Relaxed structures: amorphous Zr54Mg26Ti20

A learned potential made each cell by melting and quenching, and DFT then relaxed it at 0 K.

A cell of the glass, with its volume free (26 Mg, 20 Ti and 54 Zr atoms), relaxed in r2SCAN:
100
Lattice="12.9495 0 0 0 12.9495 0 0 0 12.9495" pbc="T T T"
Ti 6.052 12.616 0.11
Zr 6.528 9.757 0.16
Mg 1.461 7.29 0.395
Mg 3.299 10.034 0.443
Zr 7.178 6.906 1.147
Zr 9.77 9.873 1.101
Mg 6.831 3.97 1.418
Zr 9.872 4.718 1.369
Zr 0.117 10.238 1.385
Zr 3.583 12.63 1.641
Mg 8.709 1.716 1.777
Zr 11.565 2.205 1.838
Zr 4.044 5.099 1.764
Mg 11.528 7.266 1.807
Mg 0.357 4.876 1.858
Mg 0.679 0.232 2.017
Zr 2.616 2.679 2.016
Ti 10.728 12.235 2.311
Zr 5.638 1.5 2.449
Ti 3.542 8.045 2.423
Zr 7.689 12.031 2.861
Zr 5.201 10.3 2.979
Zr 0.99 7.906 3.445
Ti 2.355 10.465 3.381
Mg 7.965 9.074 3.469
Mg 9.371 6.671 3.726
Zr 5.572 6.853 3.732
Zr 11.224 9.658 3.807
Mg 10.189 3.728 4.239
Mg 0.332 2.838 4.275
Ti 4.421 3.402 4.29
Zr 2.442 5.416 4.309
Zr 2.684 0.902 4.41
Zr 7.178 4.468 4.502
Ti 7.831 1.5 4.566
Zr 0.177 11.831 4.635
Zr 10.831 0.786 4.755
Zr 12.291 6.039 4.88
Zr 5.426 12.669 4.989
Zr 3.62 8.484 5.374
Zr 9.272 11.192 5.529
Zr 7.299 7.289 5.945
Mg 6.435 10.062 5.879
Ti 2.82 11.288 5.956
Mg 0.492 8.985 6.148
Zr 4.688 5.375 6.534
Zr 10.35 8.558 6.507
Zr 5.795 2.404 6.601
Zr 2.213 3.432 6.705
Zr 9.636 5.674 6.716
Mg 8.84 2.798 6.825
Mg 11.9 3.465 6.788
Ti 1.898 6.443 6.935
Zr 0.579 0.88 6.984
Ti 3.515 0.741 7.144
Ti 11.88 11.189 7.11
Zr 7.504 12.936 7.22
Ti 10.521 0.583 7.547
Ti 5.282 8.131 7.86
Zr 12.211 6.291 7.989
Zr 4.764 11.218 8.108
Zr 2.495 8.919 8.275
Ti 7.801 8.893 8.26
Zr 7.034 5.892 8.525
Zr 9.605 10.993 8.726
Zr 1.635 11.584 8.667
Zr 4.256 3.46 9.147
Zr 12.147 9.346 9.228
Zr 10.205 4.143 9.275
Mg 1.218 4.419 9.384
Zr 7.267 3.222 9.472
Mg 3.864 6.396 9.611
Zr 9.879 7.208 9.629
Zr 5.63 0.819 9.659
Zr 2.301 1.483 9.651
Zr 12.248 2.17 9.666
Ti 11.95 12.398 9.754
Zr 9.145 0.862 9.959
Zr 6.842 11.035 10.325
Mg 1.053 7.099 10.392
Mg 4.34 9.244 10.553
Zr 6.952 7.674 10.879
Mg 3.884 11.96 11.198
Ti 9.053 9.611 11.283
Mg 1.347 9.824 11.271
Mg 5.512 4.786 11.713
Zr 8.451 4.972 11.738
Zr 11.749 5.3 11.713
Ti 11.542 10.828 11.814
Mg 2.531 4.644 12.008
Mg 1.302 12.604 12.045
Ti 7.23 1.933 12.057
Zr 10.283 2.626 12.074
Ti 11.765 8.357 12.179
Zr 4.3 1.928 12.397
Mg 0.616 2.524 12.467
Ti 9.476 7.246 12.562
Zr 8.827 12.317 12.575
Ti 11.574 0.236 12.717
Mg 4.419 7.323 12.692

A cell of the glass, with its volume free (26 Mg, 20 Ti and 54 Zr atoms), relaxed in r2SCAN:
100
Lattice="12.9547 0 0 0 12.9547 0 0 0 12.9547" pbc="T T T"
Zr 1.208 3.249 0.097
Zr 8.899 4.629 0.108
Zr 0.345 0.047 0.205
Zr 5.313 6.711 0.595
Ti 6.224 9.641 0.625
Zr 8.373 1.572 0.837
Ti 0.675 7.309 0.906
Zr 3.976 11.67 0.948
Ti 6.117 3.863 1.058
Zr 1.116 10.384 1.245
Ti 3.6 2.375 1.424
Ti 10.738 12.612 1.382
Zr 11.068 9.71 1.683
Ti 8.173 11.681 1.849
Zr 3.365 8.586 1.887
Mg 10.581 6.591 1.951
Zr 5.91 0.846 2.079
Zr 2.826 5.443 2.137
Zr 8.213 8.607 2.253
Mg 12.552 1.757 2.44
Ti 2.073 0.141 2.467
Mg 10.26 3.41 2.466
Mg 12.802 4.851 2.574
Mg 7.702 5.732 2.776
Mg 5.839 10.607 3.225
Mg 7.682 2.896 3.515
Zr 0.769 7.892 3.454
Ti 12.218 12.008 3.496
Ti 9.69 0.595 3.57
Zr 4.873 3.774 3.68
Mg 1.969 2.861 3.806
Zr 5.06 7.187 3.886
Zr 2.719 10.713 4.019
Zr 9.489 10.769 4.221
Zr 4.292 0.415 4.443
Zr 10.732 8.281 4.37
Mg 10.315 5.237 4.757
Mg 7.273 12.629 4.957
Mg 12.003 2.224 5.234
Mg 1.341 0.276 5.298
Mg 0.824 5.071 5.315
Mg 7.745 8.29 5.428
Ti 3.851 5.214 5.636
Zr 0.119 10.215 5.582
Zr 6.93 5.3 5.736
Mg 5.129 9.987 5.783
Mg 9.25 2.624 5.868
Zr 2.574 8.122 5.851
Ti 10.513 12.682 6.128
Zr 6.125 2.379 6.153
Zr 3.277 2.399 6.587
Mg 12.64 7.411 6.666
Zr 10.419 9.744 7.041
Zr 5.103 7.265 7.119
Zr 2.446 11.038 7.201
Mg 9.725 6.799 7.275
Zr 5.305 12.523 7.442
Mg 11.416 4.569 7.49
Ti 8.06 0.502 7.684
Mg 0.571 2.568 7.702
Zr 12.76 12.579 7.711
Zr 7.635 10.383 7.774
Mg 1.914 5.434 8.049
Zr 8.027 4.066 8.247
Zr 4.96 4.496 8.186
Zr 10.581 1.876 8.592
Zr 4.584 9.706 8.716
Zr 2.721 0.596 8.89
Zr 7.396 7.116 8.93
Zr 12.62 9.75 8.869
Zr 10.173 11.9 9.139
Zr 2.175 8.249 9.174
Zr 5.697 1.826 9.357
Zr 12.271 6.81 9.628
Zr 9.602 8.988 9.894
Ti 7.553 12.332 10.018
Mg 2.776 3.371 10.07
Mg 12.737 3.798 10.158
Zr 9.753 5.266 10.351
Mg 4.68 6.853 10.367
Zr 12.789 0.698 10.473
Zr 1.774 11.168 10.639
Mg 4.732 11.992 10.6
Zr 6.612 9.531 10.713
Zr 8.49 2.182 10.808
Zr 6.567 4.534 11.059
Ti 0.71 8.558 11.506
Ti 1.997 6.093 11.571
Mg 11.756 10.782 11.742
Zr 2.91 0.841 11.935
Ti 9.719 12.752 11.942
Zr 3.563 9.233 11.979
Zr 10.938 7.806 12.223
Ti 5.641 1.888 12.269
Zr 7.98 7.392 12.309
Zr 11.132 2.386 12.541
Ti 3.955 4.242 12.488
Zr 12.032 5.277 12.509
Ti 8.777 10.19 12.648
Ti 6.734 12.256 12.563

A cell of the glass, with its volume free (26 Mg, 20 Ti and 54 Zr atoms), relaxed in r2SCAN:
100
Lattice="12.9519 0 0 0 12.9519 0 0 0 12.9519" pbc="T T T"
Mg 0.665 0.018 0.097
Zr 6.102 3.453 0.167
Ti 10.243 7.591 0.209
Mg 1.488 10.009 0.488
Mg 11.608 10.519 0.511
Zr 7.616 6.112 0.573
Mg 8.81 11.364 0.589
Zr 2.066 6.674 0.696
Zr 11.405 2.285 0.878
Zr 4.242 9.227 0.871
Ti 4.718 6.084 1.145
Mg 7.307 8.905 1.125
Mg 3.396 12.569 1.366
Zr 3.358 3.561 1.793
Ti 12.479 7.869 1.89
Zr 6.1 11.489 2.046
Zr 0.323 4.425 2.128
Zr 5.528 1.487 2.448
Mg 8.418 3.607 2.357
Ti 10.05 8.841 2.385
Zr 10.532 5.766 2.612
Zr 1.14 1.575 2.698
Zr 11.233 12.664 2.738
Zr 8.443 0.683 2.891
Zr 1.14 11.653 2.954
Zr 5.856 4.925 3.216
Mg 8.007 7.213 3.447
Mg 1.946 8.712 3.432
Zr 2.906 5.888 3.745
Mg 5.312 8.06 3.678
Zr 8.459 10.484 3.75
Zr 11.028 2.526 3.872
Ti 0.075 6.37 4.137
Mg 4.049 10.652 4.056
Zr 11.896 10.189 4.282
Zr 3.332 0.558 4.599
Ti 0.92 3.571 4.699
Ti 3.818 3.351 4.939
Zr 6.491 12.809 4.883
Zr 6.844 2.675 4.96
Zr 10.613 7.755 5.207
Zr 12.857 0.408 5.327
Mg 8.491 5.115 5.327
Zr 9.879 12.628 5.511
Mg 11.336 4.86 5.776
Mg 1.617 10.735 5.773
Zr 5.33 5.551 6.044
Zr 6.323 10.403 6.208
Zr 7.415 7.891 6.406
Zr 3.899 8.306 6.433
Ti 9.317 10.091 6.449
Mg 0.681 7.958 6.463
Zr 9.425 2.342 6.701
Zr 1.921 5.039 6.652
Ti 2.067 2.039 6.784
Zr 4.056 11.704 7.089
Mg 5.019 1.531 7.177
Zr 11.891 10.43 7.484
Zr 12.372 2.544 7.552
Zr 7.716 0.073 7.784
Ti 7.074 3.481 7.985
Ti 0.812 12.702 7.971
Zr 10.033 7.871 8.108
Zr 9.339 5.008 8.336
Ti 12.3 5.542 8.316
Zr 4.36 4.166 8.41
Zr 2.269 10.04 8.732
Zr 10.86 12.946 8.677
Zr 6.35 6.564 8.759
Zr 2.985 6.838 8.949
Mg 7.857 9.994 8.893
Zr 4.971 9.314 9.16
Mg 0.01 8.183 9.256
Mg 3.146 0.634 9.359
Zr 1.792 3.35 9.474
Ti 5.684 12.086 9.686
Zr 8.719 2.07 9.871
Ti 5.699 2.123 10.13
Ti 0.286 1.118 10.306
Ti 10.534 9.859 10.32
Zr 11.54 3.497 10.376
Zr 0.034 11.216 10.381
Zr 10.617 6.541 10.554
Zr 7.251 4.641 10.705
Ti 0.917 5.761 10.65
Mg 8.366 12.129 10.721
Mg 8.135 8.085 10.948
Ti 2.799 8.48 11.272
Zr 3.822 4.808 11.445
Zr 3.412 11.303 11.412
Mg 5.423 7.362 11.57
Ti 6.188 10.326 11.711
Mg 10.895 0.086 11.765
Mg 12.764 8.407 11.916
Mg 3.371 1.687 12.101
Zr 5.936 0.103 12.426
Zr 0.898 3.312 12.355
Zr 9.747 4.453 12.716
Ti 12.285 5.834 12.785
Mg 8.534 1.552 12.907
